Relaxed structures: Pnma CaTiO3(100) on P-43m Cu3VS4(110)

1 cell of CaTiO3(100) on 1 of Cu3VS4(110), with [001] along [001]; the film is strained by −0.4% and −0.9% in the plane and +0.5% along its normal. The learned potential PET-MAD placed the film on the substrate, for up to three pairs of terminations. DFT then relaxed up to 6 Å on each side of the interface, with the rest of the substrate held and the rest of the film rigid, and the same atoms of each slab alone.

The interface (14 Ca, 18 Cu, 42 O, 24 S, 14 Ti and 6 V atoms), relaxed in r2SCAN+rVV10:
118
Lattice="5.3421 0 0 0 7.5549 0 0 0 56" pbc="T T F"
S 3.956 0.12 6.849
Cu 2.902 1.986 7.212
S 1.426 5.793 8.621
Cu 0 0.023 8.66
S 1.362 1.861 8.744
V 2.669 7.538 8.655
Cu 2.628 5.657 10.549
S 3.94 7.523 10.461
Cu 2.695 1.869 10.587
S 3.943 3.78 10.665
S 1.397 1.975 12.464
Cu 0 3.777 12.464
V 2.671 3.777 12.464
S 1.397 5.58 12.464
S 3.945 3.777 14.266
S 3.945 0 14.44
Cu 2.671 1.889 14.353
Cu 2.671 5.666 14.353
Cu 0 0 16.242
V 2.671 0 16.242
S 1.397 1.802 16.242
S 1.397 5.753 16.242
S 3.945 0 18.044
Cu 2.671 1.889 18.131
Cu 2.671 5.666 18.131
S 3.945 3.777 18.217
S 1.397 1.975 20.019
Cu 0 3.777 20.019
V 2.671 3.777 20.019
S 1.397 5.58 20.019
S 3.945 3.777 21.821
Cu 2.671 1.889 21.908
Cu 2.671 5.666 21.908
S 3.945 0 21.995
Cu 5.34 -0.001 23.796
S 1.398 1.796 23.81
S 1.392 5.748 23.773
V 2.668 7.553 23.795
Cu 2.713 5.61 25.611
S 3.941 7.533 25.596
Cu 2.633 1.853 25.739
S 3.956 3.718 25.782
S 1.346 5.57 27.425
Cu 0.003 3.74 27.587
V 2.674 3.797 27.578
S 1.472 2.013 27.68
Cu 2.421 5.692 29.335
S 3.949 4.046 29.399
O 1.584 6.615 30.765
O 1.414 2.626 30.922
O 3.515 0.876 31.618
Ca 0.467 4.627 31.613
Ti 2.886 2.708 31.85
Ca 0.4 0.856 31.957
Ti 2.971 6.622 31.991
O 2.791 4.657 32.1
O 4.736 3.011 32.934
O 4.748 6.306 32.862
O 2.036 2.437 33.499
O 2.005 6.924 33.476
Ca 3.079 4.582 34.388
O 5.318 0.866 34.48
Ti 0.347 2.762 34.502
O 0.795 4.668 34.636
Ti 0.329 6.544 34.558
Ca 3.006 0.904 34.889
O 4.207 3.061 35.718
O 4.17 6.228 35.682
O 1.536 2.47 36.164
O 1.506 6.831 36.153
Ca 0.341 4.648 37.065
O 3.466 0.87 37.196
Ti 3.057 2.76 37.299
Ti 3.057 6.535 37.298
O 2.648 4.648 37.401
Ca 0.431 0.87 37.532
O 4.613 3.059 38.446
O 4.612 6.237 38.447
O 1.942 2.461 38.888
O 1.941 6.835 38.887
Ca 3.102 4.648 39.802
O 5.319 0.871 39.932
Ti 0.386 2.758 40.035
Ti 0.386 6.537 40.034
O 0.795 4.648 40.138
Ca 3.012 0.87 40.269
O 4.172 3.058 41.182
O 4.173 6.237 41.183
O 1.502 2.461 41.624
O 1.501 6.835 41.623
Ca 0.341 4.648 42.537
O 3.466 0.87 42.669
Ti 3.057 2.76 42.772
Ti 3.057 6.535 42.771
O 2.648 4.648 42.874
Ca 0.431 0.87 43.005
O 4.613 3.059 43.918
O 4.612 6.237 43.92
O 1.946 2.44 44.363
O 1.945 6.855 44.362
Ca 3.147 4.648 45.214
O 5.327 0.871 45.433
Ti 0.465 2.749 45.533
Ti 0.466 6.544 45.532
O 0.776 4.649 45.597
Ca 3.02 0.869 45.76
O 4.096 3.014 46.599
O 4.097 6.282 46.601
O 1.447 2.542 47.109
O 1.445 6.756 47.111
Ca 0.506 4.65 48.06
Ti 3.312 2.83 48.237
Ti 3.311 6.467 48.238
Ca 0.489 0.872 48.436
O 3.053 0.872 48.384
O 2.713 4.649 48.551
O 4.803 2.845 49.158
O 4.803 6.455 49.158

The strained slab of Pnma CaTiO3(100) alone (14 Ca, 42 O and 14 Ti atoms), relaxed in r2SCAN+rVV10:
70
Lattice="5.3421 0 0 0 7.5549 0 0 0 32" pbc="T T F"
O 1.347 2.671 6.874
O 1.347 6.644 6.874
O 3.449 0.88 7.484
Ca 0.352 4.657 7.611
O 3.039 4.657 7.691
Ti 2.832 2.69 7.801
Ti 2.832 6.624 7.801
Ca 0.306 0.88 7.988
O 4.696 2.992 8.915
O 4.696 6.322 8.915
O 2.038 2.495 9.432
O 2.038 6.819 9.433
Ca 3.129 4.657 10.245
O 0.017 0.879 10.448
Ti 0.33 2.778 10.506
Ti 0.331 6.536 10.506
O 0.823 4.657 10.587
Ca 2.995 0.88 10.828
O 4.19 3.093 11.66
O 4.191 6.221 11.66
O 1.526 2.468 12.122
O 1.526 6.845 12.122
Ca 0.343 4.657 13.025
O 3.468 0.879 13.157
Ti 3.059 2.769 13.26
Ti 3.059 6.544 13.259
O 2.65 4.657 13.363
Ca 0.433 0.879 13.493
O 4.615 3.067 14.407
O 4.614 6.245 14.408
O 1.944 2.469 14.849
O 1.943 6.844 14.848
Ca 3.104 4.657 15.762
O 5.321 0.879 15.893
Ti 0.388 2.767 15.996
Ti 0.388 6.546 15.995
O 0.797 4.656 16.099
Ca 3.014 0.879 16.23
O 4.174 3.067 17.143
O 4.174 6.246 17.144
O 1.503 2.47 17.585
O 1.503 6.843 17.584
Ca 0.343 4.657 18.498
O 3.468 0.879 18.63
Ti 3.059 2.769 18.733
Ti 3.059 6.544 18.732
O 2.65 4.657 18.835
Ca 0.433 0.879 18.966
O 4.615 3.067 19.879
O 4.614 6.245 19.881
O 1.948 2.449 20.324
O 1.947 6.864 20.323
Ca 3.149 4.657 21.175
O 5.329 0.879 21.394
Ti 0.467 2.758 21.494
Ti 0.468 6.553 21.493
O 0.778 4.657 21.558
Ca 3.021 0.878 21.721
O 4.097 3.023 22.56
O 4.098 6.29 22.562
O 1.448 2.55 23.07
O 1.446 6.765 23.072
Ca 0.507 4.659 24.021
Ti 3.314 2.838 24.198
Ti 3.313 6.476 24.199
O 3.055 0.881 24.345
Ca 0.491 0.881 24.397
O 2.714 4.657 24.512
O 4.805 2.853 25.119
O 4.805 6.464 25.119
